Crystal record: KNaSe6At2 (R3)

KNaSe6At2 was built from KO3At (R3c; itself a constructed crystal) by replacing 50% of the K by Na in an ordered pattern, then replacing O by Se.

Method
We optimised the atoms and lattice with plane-wave r2SCAN in our DFT code, keeping the symmetry. We then ran the hybrid HSE06 (VASP) on the result. For comparison we relaxed it with PBEsol (our DFT code).

Computing times, on virtual CPUs of a shared Intel Xeon server
Method | k-points | One run
r2SCAN (our DFT code) | 4×4×4 | 2 min on 4 CPUs
PBEsol (our DFT code) | 4×4×4 | 4.3 min on 2 CPUs
LAK (VASP) | 4×4×4 | not given
mTASK (VASP) | 4×4×4 | not given
HSE06 (VASP) | 2×2×2 | not given
RS-DDH (VASP) | 2×2×2 | not given
One run is the wall time to compute the 10-atom cell from scratch, at fixed geometry with those k-points, plus any analysis of its bands, orbitals and charges, which differs between methods. One run of RS-DDH (VASP) leaves out the run for its permittivity.

An atom moved by 1.7 Å as the cell relaxed, so its bonds may not be those that it was built with. The cell's proportions changed by 54% as it relaxed. Spin-orbit coupling splits the 6p bands of At by 2 eV or more, so the gaps, masses and densities of states of a method without it are rough.

Structure
The crystal is trigonal, R3 (No. 146, hexagonal axes), with a = 7.070 Å, c = 27.596 Å. Its sites are Se 9b (0.2122, 0.0217, 0.3658), 9b (0.6370, 0.1197, 0.2151); Na 3a (0, 0, 0.9768); K 3a (0, 0, 0.4738); At 3a (0, 0, 0.1967), 3a (0, 0, 0.7217).

Properties
Band gap (eV): r2SCAN gives 1.31, HSE06 gives 1.85, PBEsol gives 1.05
Formation energy (eV/atom): r2SCAN gives −0.348, PBEsol gives −0.254
Volume per atom (Å³): r2SCAN gives 39.82, PBEsol gives 38.48
Harmonic-mean electron mass (m_e): r2SCAN gives 0.454, PBEsol gives 0.388
Harmonic-mean hole mass (m_e): r2SCAN gives 0.78, PBEsol gives 0.62

In r2SCAN the gap is nearly direct; the valence edge is mainly Se p and At p; the conduction edge is mainly Se p. Local-orbital PBEsol in the program CP2K has no result, as its relaxation didn't settle in 14 steps.

Stability
At 0 K, r2SCAN finds a vibration that is very soft or unstable.